Relaxed structures from a DFT study of the reaction NH2* + aniline → NHPh* + NH3 (surface group's replacement) on amorphous Si3N4 with 4.3 NH2 and 4.3 NH per nm²

They can include metastable forms, forms that only their symmetry keeps from distorting, and reference structures, such as a clean host or a free molecule. Many lattices were held, and may come from another functional. Learned potentials proposed many of the starting structures, and made any amorphous part.

A slab (6 C, 35 H, 47 N and 31 Si atoms), relaxed in r2SCAN+rVV10 with the first 39 atoms held:
119
Lattice="10.7284 0 0 0.5929 10.8538 0 0 0 27.5" pbc="T T F"
H 2.188 4.547 6
H 5.754 2.33 6.18
H 10.494 4.261 6.169
H 3.997 7.335 6.398
H 6.981 8.052 6.417
H 3.483 2.948 6.589
H 6.258 10.457 6.727
H 5.228 4.859 6.786
Si 1.007 4.577 6.898
H 1.956 8.568 7.009
H 10.335 1.802 7.178
N 3.734 6.919 7.282
Si 5.192 1.868 7.478
N 3.711 2.662 7.536
N 8.811 6.255 7.483
H 2.967 10.382 7.474
N 5.474 0.144 7.553
H 8.732 0.884 7.605
H 11.187 8.916 7.608
N 0.959 6.191 7.706
Si 7.428 7.49 7.714
N 8.138 0.096 7.828
Si 4.791 5.75 7.882
Si 2.231 7.385 7.867
N 10.335 8.554 8.019
N 1.193 3.546 8.275
Si 10.277 6.88 8.401
N 3.258 10.443 8.433
Si 10.619 2.415 8.501
N 6.178 6.616 8.522
Si 6.697 0.455 8.707
N 6.376 2.136 8.839
Si 2.889 3.427 8.774
Si 9.291 9.658 8.783
Si 8.696 4.95 8.914
N 7.897 8.588 8.904
N 9.094 3.269 8.985
N 3.942 4.813 9.137
N 2.371 7.853 9.543
Si 2.261 0.794 9.618
N 0.538 1.134 9.559
Si 3.486 9.261 9.628
Si 7.499 3.028 9.836
N 9.798 5.969 9.783
N 7.276 4.741 9.894
N 3.072 2.261 10
N 4.98 8.624 9.994
Si 6.638 8.919 10.038
Si 6.422 6.199 10.214
N 7.102 10.531 10.344
N 9.645 10.516 10.317
Si 3.922 5.089 10.827
N 3.427 10.556 10.81
Si 10.527 0.265 10.898
Si 1.965 7.061 11.102
N 7.031 7.591 11.098
N 5.012 6.281 11.247
N 2.297 5.336 11.283
Si 10.034 5.746 11.438
N 7.8 2.458 11.452
Si 8.424 10.338 11.514
Si 3.655 2.446 11.625
N 4.632 3.789 11.601
Si 4.705 7.942 11.61
N 0.963 9.675 11.608
N 10.514 4.11 11.784
N 11.11 7.048 11.762
N 3.037 7.984 12.142
N 4.744 1.267 12.239
N 10.497 1.355 12.268
Si 9.445 2.761 12.267
Si 4.385 10.703 12.263
Si 1.429 4.235 12.37
Si 10.636 8.572 12.422
N 8.959 8.858 12.377
Si 6.458 1.78 12.542
H 5.108 3.985 12.483
N 8.741 6.032 12.519
Si 7.917 7.509 12.539
N 2.219 2.697 12.586
N 5.263 9.272 12.586
Si 2.146 9.355 12.83
N 7.389 0.392 12.894
H 8.51 5.294 13.175
Si 1.292 1.381 13.251
N 2.946 10.811 13.316
H 5.795 9.129 13.438
N 6.217 2.939 13.779
H 7.901 10.719 13.752
N 9.079 3.231 13.904
N 0.863 8.805 13.876
N 1.306 4.829 14.002
N 7.017 7.612 14.025
H 7.046 3.412 14.119
H 1.023 5.8 14.081
H 6.334 6.877 14.18
H 9.84 3.772 14.309
H 8.783 2.5 14.543
H 5.611 2.657 14.54
H 2.143 4.683 14.556
H 0.974 8.123 14.614
H 7.611 7.663 14.846
N 0.971 1.639 14.931
H 0.311 2.367 15.17
H 0.698 0.781 15.4
H 3.782 0.162 15.527
H 6.516 9.798 15.494
C 4.668 0.601 15.979
H 2.609 2.222 16.01
C 6.474 10.784 15.951
C 7.034 0.495 16.496
H 8.572 10.815 16.468
C 4.572 1.871 16.578
N 3.366 2.524 16.627
H 3.372 3.495 16.889
C 6.943 1.75 17.092
C 5.734 2.43 17.14
H 7.825 2.207 17.534
H 5.678 3.406 17.615

A slab (6 C, 35 H, 47 N and 31 Si atoms), relaxed in r2SCAN+rVV10 with the first 39 atoms held:
119
Lattice="10.7284 0 0 0.5929 10.8538 0 0 0 27.5" pbc="T T F"
H 2.188 4.547 6
H 5.754 2.33 6.18
H 10.494 4.261 6.169
H 3.997 7.335 6.398
H 6.981 8.052 6.417
H 3.483 2.948 6.589
H 6.258 10.457 6.727
H 5.228 4.859 6.786
Si 1.007 4.577 6.898
H 1.956 8.568 7.009
H 10.335 1.802 7.178
N 3.734 6.919 7.282
Si 5.192 1.868 7.478
N 3.711 2.662 7.536
N 8.811 6.255 7.483
H 2.967 10.382 7.474
N 5.474 0.144 7.553
H 8.732 0.884 7.605
H 11.187 8.916 7.608
N 0.959 6.191 7.706
Si 7.428 7.49 7.714
N 8.138 0.096 7.828
Si 4.791 5.75 7.882
Si 2.231 7.385 7.867
N 10.335 8.554 8.019
N 1.193 3.546 8.275
Si 10.277 6.88 8.401
N 3.258 10.443 8.433
Si 10.619 2.415 8.501
N 6.178 6.616 8.522
Si 6.697 0.455 8.707
N 6.376 2.136 8.839
Si 2.889 3.427 8.774
Si 9.291 9.658 8.783
Si 8.696 4.95 8.914
N 7.897 8.588 8.904
N 9.094 3.269 8.985
N 3.942 4.813 9.137
N 2.371 7.853 9.543
Si 2.255 0.793 9.623
N 0.537 1.14 9.565
Si 3.484 9.263 9.631
Si 7.493 3.028 9.842
N 9.786 5.973 9.777
N 7.278 4.742 9.901
N 3.092 2.248 9.982
N 4.98 8.629 9.997
Si 6.639 8.921 10.04
Si 6.422 6.198 10.215
N 7.102 10.533 10.346
N 9.651 10.531 10.324
Si 3.921 5.077 10.825
N 3.402 10.548 10.827
Si 10.521 0.315 10.931
Si 1.967 7.038 11.078
N 7.026 7.594 11.108
N 5.011 6.272 11.246
N 2.286 5.318 11.251
Si 10.019 5.759 11.429
N 7.768 2.464 11.469
Si 8.425 10.358 11.513
Si 3.608 2.434 11.634
N 4.604 3.774 11.615
Si 4.709 7.936 11.604
N 11.104 7.06 11.702
N 0.938 9.721 11.671
N 10.481 4.131 11.778
N 3.035 7.963 12.123
N 4.716 1.262 12.257
N 10.463 1.417 12.27
Si 9.42 2.789 12.268
Si 1.41 4.193 12.316
Si 4.356 10.702 12.288
Si 10.634 8.554 12.395
N 8.959 8.875 12.389
N 2.149 2.649 12.527
H 5.065 3.979 12.501
N 8.753 6.061 12.539
Si 6.423 1.785 12.552
Si 7.911 7.526 12.553
N 5.247 9.268 12.593
Si 2.158 9.324 12.817
N 7.373 0.398 12.918
H 8.534 5.315 13.192
N 2.93 10.775 13.363
Si 1.244 1.337 13.481
H 5.728 9.105 13.473
H 7.722 10.631 13.682
N 6.183 2.912 13.815
N 9.069 3.268 13.913
N 1.289 4.897 13.922
H 0.77 5.77 13.915
N 0.898 8.65 13.863
N 7.015 7.638 14.041
H 6.951 3.473 14.152
H 6.345 6.895 14.215
H 9.653 0.594 14.287
H 2.196 5.085 14.34
H 9.857 3.727 14.362
H 1.082 7.834 14.433
H 8.652 2.599 14.548
H 5.488 2.718 14.525
N 10.585 0.385 14.641
H 11.278 10.199 14.615
H 7.607 7.72 14.86
H 1.273 3.15 14.986
N 1.598 2.184 15.065
H 3.271 0.108 15.496
H 10.699 0.736 15.586
C 2.817 2.2 15.727
C 3.609 1.047 15.912
C 3.286 3.394 16.318
H 2.672 4.288 16.251
C 4.806 1.107 16.613
H 5.386 0.196 16.735
C 4.483 3.44 17.019
C 5.268 2.3 17.166
H 4.802 4.381 17.46
H 6.203 2.335 17.714

A slab (6 C, 35 H, 47 N and 31 Si atoms), relaxed in r2SCAN+rVV10 with the first 39 atoms held:
119
Lattice="10.7284 0 0 0.5929 10.8538 0 0 0 27.5" pbc="T T F"
H 2.188 4.547 6
H 5.754 2.33 6.18
H 10.494 4.261 6.169
H 3.997 7.335 6.398
H 6.981 8.052 6.417
H 3.483 2.948 6.589
H 6.258 10.457 6.727
H 5.228 4.859 6.786
Si 1.007 4.577 6.898
H 1.956 8.568 7.009
H 10.335 1.802 7.178
N 3.734 6.919 7.282
Si 5.192 1.868 7.478
N 3.711 2.662 7.536
N 8.811 6.255 7.483
H 2.967 10.382 7.474
N 5.474 0.144 7.553
H 8.732 0.884 7.605
H 11.187 8.916 7.608
N 0.959 6.191 7.706
Si 7.428 7.49 7.714
N 8.138 0.096 7.828
Si 4.791 5.75 7.882
Si 2.231 7.385 7.867
N 10.335 8.554 8.019
N 1.193 3.546 8.275
Si 10.277 6.88 8.401
N 3.258 10.443 8.433
Si 10.619 2.415 8.501
N 6.178 6.616 8.522
Si 6.697 0.455 8.707
N 6.376 2.136 8.839
Si 2.889 3.427 8.774
Si 9.291 9.658 8.783
Si 8.696 4.95 8.914
N 7.897 8.588 8.904
N 9.094 3.269 8.985
N 3.942 4.813 9.137
N 2.371 7.853 9.543
Si 2.256 0.793 9.623
N 0.537 1.14 9.565
Si 3.484 9.264 9.631
Si 7.492 3.029 9.841
N 9.786 5.973 9.777
N 7.278 4.743 9.9
N 3.093 2.248 9.982
N 4.98 8.629 9.997
Si 6.64 8.921 10.04
Si 6.422 6.198 10.215
N 7.103 10.533 10.345
N 9.652 10.529 10.324
Si 3.921 5.077 10.826
N 3.401 10.549 10.827
Si 10.521 0.315 10.931
Si 1.968 7.038 11.079
N 7.026 7.595 11.108
N 5.011 6.272 11.245
N 2.287 5.318 11.251
Si 10.019 5.759 11.428
N 7.768 2.466 11.469
Si 8.426 10.358 11.512
Si 3.608 2.434 11.634
N 4.606 3.773 11.615
Si 4.709 7.936 11.604
N 11.104 7.059 11.703
N 0.937 9.722 11.674
N 10.482 4.131 11.776
N 3.035 7.963 12.123
N 4.717 1.262 12.256
N 10.463 1.417 12.269
Si 9.42 2.791 12.267
Si 1.411 4.192 12.317
Si 4.355 10.702 12.288
Si 10.634 8.554 12.396
N 8.96 8.875 12.39
N 2.151 2.649 12.527
H 5.06 3.98 12.504
N 8.751 6.06 12.537
Si 6.423 1.785 12.552
Si 7.911 7.527 12.554
N 5.248 9.268 12.592
Si 2.158 9.323 12.819
N 7.374 0.398 12.917
H 8.537 5.317 13.195
N 2.93 10.776 13.366
Si 1.241 1.338 13.48
H 5.725 9.102 13.473
H 7.723 10.63 13.68
N 6.182 2.907 13.819
N 9.069 3.27 13.911
N 1.288 4.896 13.922
H 0.784 5.777 13.914
N 0.9 8.646 13.863
N 7.02 7.641 14.044
H 6.949 3.468 14.158
H 6.367 6.888 14.236
H 9.65 0.582 14.278
H 9.856 3.735 14.358
H 2.194 5.063 14.353
H 1.085 7.827 14.428
H 8.656 2.6 14.548
H 5.493 2.701 14.533
N 10.58 0.379 14.638
H 11.278 10.194 14.618
H 7.614 7.754 14.858
H 1.229 3.148 14.986
N 1.577 2.191 15.063
H 3.328 0.171 15.46
H 10.687 0.735 15.583
C 2.788 2.236 15.738
C 3.625 1.113 15.903
H 2.549 4.302 16.314
C 3.2 3.433 16.365
C 4.807 1.204 16.624
H 5.42 0.312 16.736
C 4.384 3.51 17.083
C 5.213 2.399 17.214
H 4.655 4.45 17.557
H 6.138 2.458 17.777

A slab (6 C, 35 H, 47 N and 31 Si atoms), relaxed in r2SCAN+rVV10 with the first 39 atoms held:
119
Lattice="10.7284 0 0 0.5929 10.8538 0 0 0 27.5" pbc="T T F"
H 2.188 4.547 6
H 5.754 2.33 6.18
H 10.494 4.261 6.169
H 3.997 7.335 6.398
H 6.981 8.052 6.417
H 3.483 2.948 6.589
H 6.258 10.457 6.727
H 5.228 4.859 6.786
Si 1.007 4.577 6.898
H 1.956 8.568 7.009
H 10.335 1.802 7.178
N 3.734 6.919 7.282
Si 5.192 1.868 7.478
N 3.711 2.662 7.536
N 8.811 6.255 7.483
H 2.967 10.382 7.474
N 5.474 0.144 7.553
H 8.732 0.884 7.605
H 11.187 8.916 7.608
N 0.959 6.191 7.706
Si 7.428 7.49 7.714
N 8.138 0.096 7.828
Si 4.791 5.75 7.882
Si 2.231 7.385 7.867
N 10.335 8.554 8.019
N 1.193 3.546 8.275
Si 10.277 6.88 8.401
N 3.258 10.443 8.433
Si 10.619 2.415 8.501
N 6.178 6.616 8.522
Si 6.697 0.455 8.707
N 6.376 2.136 8.839
Si 2.889 3.427 8.774
Si 9.291 9.658 8.783
Si 8.696 4.95 8.914
N 7.897 8.588 8.904
N 9.094 3.269 8.985
N 3.942 4.813 9.137
N 2.371 7.853 9.543
Si 2.26 0.794 9.618
N 0.537 1.142 9.572
Si 3.485 9.26 9.627
Si 7.501 3.025 9.842
N 9.796 5.97 9.784
N 7.275 4.737 9.895
N 3.077 2.259 9.996
N 4.978 8.625 10
Si 6.637 8.912 10.036
Si 6.424 6.196 10.217
N 7.094 10.527 10.336
N 9.641 10.531 10.318
Si 3.918 5.096 10.824
N 3.426 10.557 10.806
Si 10.521 0.274 10.909
Si 1.963 7.064 11.102
N 7.038 7.587 11.095
N 5.011 6.284 11.248
N 2.292 5.342 11.27
Si 10.032 5.744 11.441
N 7.799 2.448 11.466
Si 8.414 10.344 11.501
Si 3.648 2.453 11.62
N 4.632 3.792 11.598
Si 4.697 7.943 11.613
N 0.96 9.684 11.613
N 10.524 4.112 11.789
N 11.108 7.052 11.76
N 3.031 7.99 12.147
N 4.732 1.274 12.25
N 10.475 1.35 12.296
Si 9.445 2.785 12.292
Si 4.375 10.704 12.259
Si 1.442 4.254 12.389
Si 10.631 8.574 12.417
N 8.954 8.869 12.369
Si 6.443 1.787 12.538
H 5.096 4.012 12.477
N 8.722 6.022 12.505
Si 7.918 7.509 12.541
N 2.217 2.699 12.576
N 5.27 9.277 12.582
Si 2.141 9.366 12.839
N 7.342 0.374 12.905
Si 1.279 1.396 13.243
H 8.594 5.335 13.241
N 2.946 10.825 13.309
H 5.685 9.088 13.49
H 7.575 10.57 13.59
N 6.227 2.913 13.806
N 9.064 3.27 13.919
N 0.853 8.806 13.88
N 1.376 4.912 13.981
N 7.046 7.637 14.04
H 1.323 5.919 14.06
H 7.03 3.426 14.151
H 9.889 3.717 14.323
H 6.466 6.844 14.294
H 8.8 2.515 14.546
H 5.497 2.775 14.488
H 0.972 8.106 14.601
H 8.562 0.286 14.656
H 2.014 4.531 14.669
H 3.496 2.024 14.832
H 7.639 7.862 14.832
N 0.818 1.764 14.852
H 10.621 1.449 15.159
H 10.349 10.289 15.342
N 9.126 0.221 15.502
C 3.024 2.295 15.771
C 1.63 2.161 15.899
H 9.104 10.838 16.274
H 4.869 2.827 16.724
C 3.791 2.739 16.841
C 1.052 2.468 17.143
H 10.706 2.357 17.257
C 3.208 3.052 18.064
C 1.83 2.902 18.204
H 3.815 3.395 18.895
H 1.352 3.131 19.152

A slab (6 C, 35 H, 47 N and 31 Si atoms), relaxed in r2SCAN+rVV10 with the first 39 atoms held:
119
Lattice="10.7284 0 0 0.5929 10.8538 0 0 0 27.5" pbc="T T F"
H 2.188 4.547 6
H 5.754 2.33 6.18
H 10.494 4.261 6.169
H 3.997 7.335 6.398
H 6.981 8.052 6.417
H 3.483 2.948 6.589
H 6.258 10.457 6.727
H 5.228 4.859 6.786
Si 1.007 4.577 6.898
H 1.956 8.568 7.009
H 10.335 1.802 7.178
N 3.734 6.919 7.282
Si 5.192 1.868 7.478
N 3.711 2.662 7.536
N 8.811 6.255 7.483
H 2.967 10.382 7.474
N 5.474 0.144 7.553
H 8.732 0.884 7.605
H 11.187 8.916 7.608
N 0.959 6.191 7.706
Si 7.428 7.49 7.714
N 8.138 0.096 7.828
Si 4.791 5.75 7.882
Si 2.231 7.385 7.867
N 10.335 8.554 8.019
N 1.193 3.546 8.275
Si 10.277 6.88 8.401
N 3.258 10.443 8.433
Si 10.619 2.415 8.501
N 6.178 6.616 8.522
Si 6.697 0.455 8.707
N 6.376 2.136 8.839
Si 2.889 3.427 8.774
Si 9.291 9.658 8.783
Si 8.696 4.95 8.914
N 7.897 8.588 8.904
N 9.094 3.269 8.985
N 3.942 4.813 9.137
N 2.371 7.853 9.543
Si 2.262 0.794 9.618
N 0.539 1.14 9.567
Si 3.486 9.26 9.626
Si 7.499 3.027 9.841
N 9.797 5.969 9.785
N 7.274 4.739 9.894
N 3.077 2.26 9.998
N 4.979 8.623 9.997
Si 6.638 8.914 10.038
Si 6.424 6.198 10.216
N 7.097 10.529 10.339
N 9.643 10.524 10.317
Si 3.918 5.095 10.824
N 3.43 10.556 10.805
Si 10.524 0.27 10.902
Si 1.964 7.063 11.102
N 7.039 7.587 11.096
N 5.011 6.284 11.249
N 2.293 5.34 11.271
Si 10.033 5.741 11.443
N 7.797 2.452 11.461
Si 8.419 10.343 11.505
Si 3.654 2.452 11.622
N 4.635 3.793 11.597
Si 4.696 7.944 11.613
N 0.965 9.679 11.604
N 10.524 4.11 11.795
N 11.109 7.049 11.761
N 3.03 7.989 12.148
N 4.739 1.273 12.249
N 10.483 1.348 12.286
Si 9.443 2.777 12.288
Si 4.382 10.704 12.257
Si 1.443 4.252 12.392
Si 10.634 8.573 12.411
N 8.957 8.867 12.373
Si 6.452 1.781 12.546
H 5.107 4.013 12.472
N 8.726 6.023 12.51
Si 7.919 7.508 12.54
N 2.223 2.699 12.58
N 5.269 9.276 12.581
Si 2.142 9.368 12.836
N 7.374 0.385 12.9
Si 1.28 1.392 13.233
H 8.58 5.327 13.234
N 2.949 10.826 13.307
H 5.739 9.107 13.465
H 7.751 10.621 13.671
N 6.221 2.897 13.819
N 9.051 3.236 13.918
N 0.845 8.824 13.874
N 1.379 4.908 13.985
N 7.04 7.641 14.036
H 1.311 5.914 14.068
H 7.014 3.413 14.183
H 9.867 3.68 14.34
H 6.398 6.885 14.254
H 8.782 2.458 14.519
H 5.449 2.796 14.459
H 0.95 8.151 14.623
H 2.026 4.535 14.668
N 0.809 1.752 14.844
H 7.639 7.785 14.841
H 3.49 1.893 14.88
H 10.032 10.444 14.943
H 10.587 1.506 15.123
H 8.098 0.165 15.703
N 9.109 0.227 15.67
C 3.009 2.236 15.791
C 1.608 2.166 15.893
H 10.053 10.72 16.552
H 4.854 2.738 16.758
C 3.772 2.701 16.855
C 1.017 2.561 17.106
H 10.663 2.513 17.198
C 3.176 3.101 18.047
C 1.791 3.018 18.162
H 3.779 3.462 18.872
H 1.304 3.319 19.085

A slab (6 C, 35 H, 47 N and 31 Si atoms), relaxed in r2SCAN+rVV10 with the first 39 atoms held:
119
Lattice="10.7284 0 0 0.5929 10.8538 0 0 0 27.5" pbc="T T F"
H 2.188 4.547 6
H 5.754 2.33 6.18
H 10.494 4.261 6.169
H 3.997 7.335 6.398
H 6.981 8.052 6.417
H 3.483 2.948 6.589
H 6.258 10.457 6.727
H 5.228 4.859 6.786
Si 1.007 4.577 6.898
H 1.956 8.568 7.009
H 10.335 1.802 7.178
N 3.734 6.919 7.282
Si 5.192 1.868 7.478
N 3.711 2.662 7.536
N 8.811 6.255 7.483
H 2.967 10.382 7.474
N 5.474 0.144 7.553
H 8.732 0.884 7.605
H 11.187 8.916 7.608
N 0.959 6.191 7.706
Si 7.428 7.49 7.714
N 8.138 0.096 7.828
Si 4.791 5.75 7.882
Si 2.231 7.385 7.867
N 10.335 8.554 8.019
N 1.193 3.546 8.275
Si 10.277 6.88 8.401
N 3.258 10.443 8.433
Si 10.619 2.415 8.501
N 6.178 6.616 8.522
Si 6.697 0.455 8.707
N 6.376 2.136 8.839
Si 2.889 3.427 8.774
Si 9.291 9.658 8.783
Si 8.696 4.95 8.914
N 7.897 8.588 8.904
N 9.094 3.269 8.985
N 3.942 4.813 9.137
N 2.371 7.853 9.543
Si 2.258 0.793 9.619
N 0.536 1.144 9.575
Si 3.485 9.26 9.63
Si 7.497 3.029 9.839
N 9.803 5.96 9.786
N 7.273 4.74 9.891
N 3.08 2.256 9.991
N 4.978 8.626 10.001
Si 6.638 8.913 10.038
Si 6.426 6.2 10.218
N 7.096 10.528 10.336
N 9.642 10.528 10.318
Si 3.919 5.1 10.821
N 3.417 10.556 10.812
Si 10.517 0.28 10.911
Si 1.964 7.066 11.099
N 7.039 7.589 11.099
N 2.293 5.346 11.263
N 5.013 6.284 11.25
Si 10.035 5.741 11.448
N 7.787 2.461 11.464
Si 8.415 10.339 11.503
Si 3.648 2.448 11.614
N 4.634 3.79 11.591
Si 4.703 7.946 11.618
N 0.953 9.692 11.625
N 10.531 4.113 11.829
N 11.109 7.054 11.752
N 3.032 7.993 12.14
N 4.731 1.269 12.236
N 10.465 1.356 12.297
Si 9.428 2.788 12.291
Si 4.368 10.706 12.268
Si 1.47 4.262 12.393
Si 10.63 8.569 12.412
N 8.954 8.867 12.377
Si 6.435 1.781 12.532
H 5.064 4.038 12.475
N 8.72 6.02 12.504
N 2.222 2.694 12.566
Si 7.913 7.507 12.555
N 5.26 9.282 12.59
Si 2.146 9.366 12.833
N 7.355 0.385 12.894
Si 1.269 1.414 13.245
H 8.618 5.34 13.252
N 2.933 10.832 13.324
H 5.719 9.099 13.479
H 7.648 10.607 13.632
N 6.195 2.835 13.859
N 8.997 3.248 13.911
N 0.867 8.778 13.879
N 1.624 4.977 13.951
N 7.026 7.628 14.027
H 6.85 3.552 14.132
H 1.308 5.931 14.055
H 5.311 2.86 14.342
H 6.421 6.862 14.294
H 9.849 3.444 14.432
H 8.864 0.413 14.485
H 8.486 2.558 14.452
H 1.012 8.039 14.556
H 1.341 4.407 14.738
N 0.821 1.905 14.837
H 7.531 7.957 14.844
H 10.543 10.132 14.986
H 10.783 1.39 15.27
N 9.813 10.776 15.304
H 1.607 1.892 15.478
H 6.723 0.792 15.626
C 8.804 10.133 16.009
C 7.518 10.689 16.103
H 10.048 8.485 16.618
C 9.053 8.919 16.669
C 6.514 10.032 16.802
H 5.523 10.475 16.847
C 8.044 8.279 17.378
C 6.763 8.822 17.443
H 8.261 7.34 17.878
H 5.977 8.315 17.989

A slab (6 C, 35 H, 47 N and 31 Si atoms), relaxed in r2SCAN+rVV10 with the first 39 atoms held:
119
Lattice="10.7284 0 0 0.5929 10.8538 0 0 0 27.5" pbc="T T F"
H 2.188 4.547 6
H 5.754 2.33 6.18
H 10.494 4.261 6.169
H 3.997 7.335 6.398
H 6.981 8.052 6.417
H 3.483 2.948 6.589
H 6.258 10.457 6.727
H 5.228 4.859 6.786
Si 1.007 4.577 6.898
H 1.956 8.568 7.009
H 10.335 1.802 7.178
N 3.734 6.919 7.282
Si 5.192 1.868 7.478
N 3.711 2.662 7.536
N 8.811 6.255 7.483
H 2.967 10.382 7.474
N 5.474 0.144 7.553
H 8.732 0.884 7.605
H 11.187 8.916 7.608
N 0.959 6.191 7.706
Si 7.428 7.49 7.714
N 8.138 0.096 7.828
Si 4.791 5.75 7.882
Si 2.231 7.385 7.867
N 10.335 8.554 8.019
N 1.193 3.546 8.275
Si 10.277 6.88 8.401
N 3.258 10.443 8.433
Si 10.619 2.415 8.501
N 6.178 6.616 8.522
Si 6.697 0.455 8.707
N 6.376 2.136 8.839
Si 2.889 3.427 8.774
Si 9.291 9.658 8.783
Si 8.696 4.95 8.914
N 7.897 8.588 8.904
N 9.094 3.269 8.985
N 3.942 4.813 9.137
N 2.371 7.853 9.543
Si 2.264 0.795 9.617
N 0.543 1.139 9.561
Si 3.488 9.26 9.629
Si 7.496 3.029 9.837
N 9.8 5.965 9.786
N 7.274 4.742 9.893
N 3.078 2.264 10
N 4.981 8.624 9.993
Si 6.639 8.919 10.04
Si 6.425 6.202 10.218
N 7.102 10.532 10.342
N 9.645 10.525 10.31
Si 3.92 5.097 10.822
N 3.428 10.558 10.809
Si 10.525 0.267 10.893
Si 1.965 7.073 11.102
N 7.027 7.595 11.109
N 5.01 6.283 11.248
N 2.299 5.348 11.284
Si 10.033 5.745 11.446
N 7.789 2.453 11.452
Si 8.427 10.338 11.507
Si 3.657 2.449 11.623
N 4.638 3.795 11.603
Si 4.71 7.947 11.614
N 0.968 9.68 11.6
N 10.521 4.105 11.804
N 0.384 7.05 11.761
N 3.037 7.998 12.136
N 4.74 1.27 12.24
N 10.482 1.355 12.265
Si 9.425 2.768 12.267
Si 4.381 10.706 12.264
Si 1.447 4.251 12.37
Si 10.641 8.576 12.417
N 8.969 8.862 12.356
H 5.061 4.062 12.485
N 8.727 6.025 12.512
Si 6.448 1.772 12.551
N 2.225 2.702 12.583
Si 7.924 7.514 12.551
N 5.256 9.279 12.591
Si 2.146 9.373 12.83
N 7.382 0.383 12.893
Si 1.266 1.4 13.222
H 8.591 5.325 13.237
N 2.942 10.837 13.316
H 5.825 9.131 13.422
H 7.869 10.676 13.727
N 6.233 2.814 13.885
N 9.002 3.213 13.892
N 0.864 8.818 13.87
N 1.506 4.958 13.962
H 1.13 5.898 14.019
N 7.07 7.695 14.036
H 6.881 3.566 14.073
H 5.316 3.018 14.254
H 6.335 7.051 14.309
H 8.467 2.517 14.402
H 9.848 3.38 14.429
H 3.327 6.967 14.521
H 0.966 8.177 14.644
H 1.068 4.376 14.672
N 0.777 1.841 14.828
H 3.243 4.651 14.87
H 7.629 7.91 14.851
H 10.715 1.299 15.161
N 4.11 4.616 15.418
C 3.987 7.03 15.382
H 3.963 9.171 15.438
H 1.528 1.724 15.5
C 4.358 8.266 15.895
C 4.478 5.845 15.952
H 4.134 3.855 16.082
C 5.373 5.939 17.027
C 5.235 8.354 16.973
H 5.523 9.321 17.372
H 5.773 5.03 17.47
C 5.743 7.181 17.526
H 6.433 7.231 18.363

A slab (6 C, 35 H, 47 N and 31 Si atoms), relaxed in r2SCAN+rVV10 with the first 39 atoms held:
119
Lattice="10.7284 0 0 0.5929 10.8538 0 0 0 27.5" pbc="T T F"
H 2.188 4.547 6
H 5.754 2.33 6.18
H 10.494 4.261 6.169
H 3.997 7.335 6.398
H 6.981 8.052 6.417
H 3.483 2.948 6.589
H 6.258 10.457 6.727
H 5.228 4.859 6.786
Si 1.007 4.577 6.898
H 1.956 8.568 7.009
H 10.335 1.802 7.178
N 3.734 6.919 7.282
Si 5.192 1.868 7.478
N 3.711 2.662 7.536
N 8.811 6.255 7.483
H 2.967 10.382 7.474
N 5.474 0.144 7.553
H 8.732 0.884 7.605
H 11.187 8.916 7.608
N 0.959 6.191 7.706
Si 7.428 7.49 7.714
N 8.138 0.096 7.828
Si 4.791 5.75 7.882
Si 2.231 7.385 7.867
N 10.335 8.554 8.019
N 1.193 3.546 8.275
Si 10.277 6.88 8.401
N 3.258 10.443 8.433
Si 10.619 2.415 8.501
N 6.178 6.616 8.522
Si 6.697 0.455 8.707
N 6.376 2.136 8.839
Si 2.889 3.427 8.774
Si 9.291 9.658 8.783
Si 8.696 4.95 8.914
N 7.897 8.588 8.904
N 9.094 3.269 8.985
N 3.942 4.813 9.137
N 2.371 7.853 9.543
Si 2.264 0.795 9.618
N 0.542 1.139 9.561
Si 3.488 9.261 9.629
Si 7.496 3.028 9.837
N 9.801 5.965 9.786
N 7.274 4.741 9.892
N 3.078 2.264 10
N 4.981 8.624 9.994
Si 6.639 8.918 10.041
Si 6.426 6.201 10.218
N 7.102 10.531 10.342
N 9.646 10.524 10.311
Si 3.921 5.097 10.822
N 3.428 10.559 10.809
Si 10.526 0.266 10.893
Si 1.964 7.072 11.102
N 7.031 7.593 11.107
N 5.011 6.284 11.248
N 2.3 5.347 11.284
Si 10.032 5.743 11.445
N 7.791 2.451 11.451
Si 8.426 10.339 11.508
Si 3.657 2.449 11.623
N 4.638 3.795 11.602
Si 4.708 7.946 11.615
N 0.968 9.679 11.601
N 10.52 4.104 11.8
N 11.112 7.049 11.761
N 3.036 7.997 12.137
N 4.74 1.27 12.241
N 10.484 1.353 12.266
Si 9.426 2.767 12.265
Si 4.381 10.706 12.264
Si 1.445 4.25 12.368
Si 10.64 8.576 12.417
N 8.969 8.862 12.358
H 5.066 4.058 12.483
N 8.726 6.022 12.511
Si 6.448 1.774 12.551
N 2.225 2.701 12.583
Si 7.924 7.513 12.551
N 5.258 9.278 12.59
Si 2.145 9.371 12.831
N 7.382 0.384 12.894
Si 1.268 1.399 13.223
H 8.593 5.324 13.237
N 2.942 10.835 13.316
H 5.817 9.126 13.426
H 7.863 10.675 13.727
N 6.238 2.823 13.879
N 9.005 3.212 13.891
N 0.864 8.817 13.87
N 1.497 4.952 13.961
H 1.119 5.892 14.023
N 7.07 7.69 14.035
H 6.898 3.565 14.067
H 5.328 3.033 14.261
H 6.346 7.034 14.31
H 8.479 2.51 14.402
H 9.852 3.383 14.426
H 3.334 6.914 14.502
H 0.968 8.174 14.643
H 1.06 4.366 14.667
N 0.784 1.843 14.83
H 7.63 7.91 14.849
H 3.222 4.605 14.865
H 10.724 1.301 15.17
N 4.082 4.56 15.422
C 3.985 6.975 15.369
H 3.974 9.116 15.421
H 1.539 1.728 15.498
C 4.356 8.209 15.886
C 4.457 5.789 15.952
H 4.083 3.805 16.094
C 5.338 5.88 17.038
C 5.22 8.295 16.973
H 5.508 9.262 17.373
H 5.724 4.97 17.49
C 5.712 7.121 17.538
H 6.391 7.169 18.384
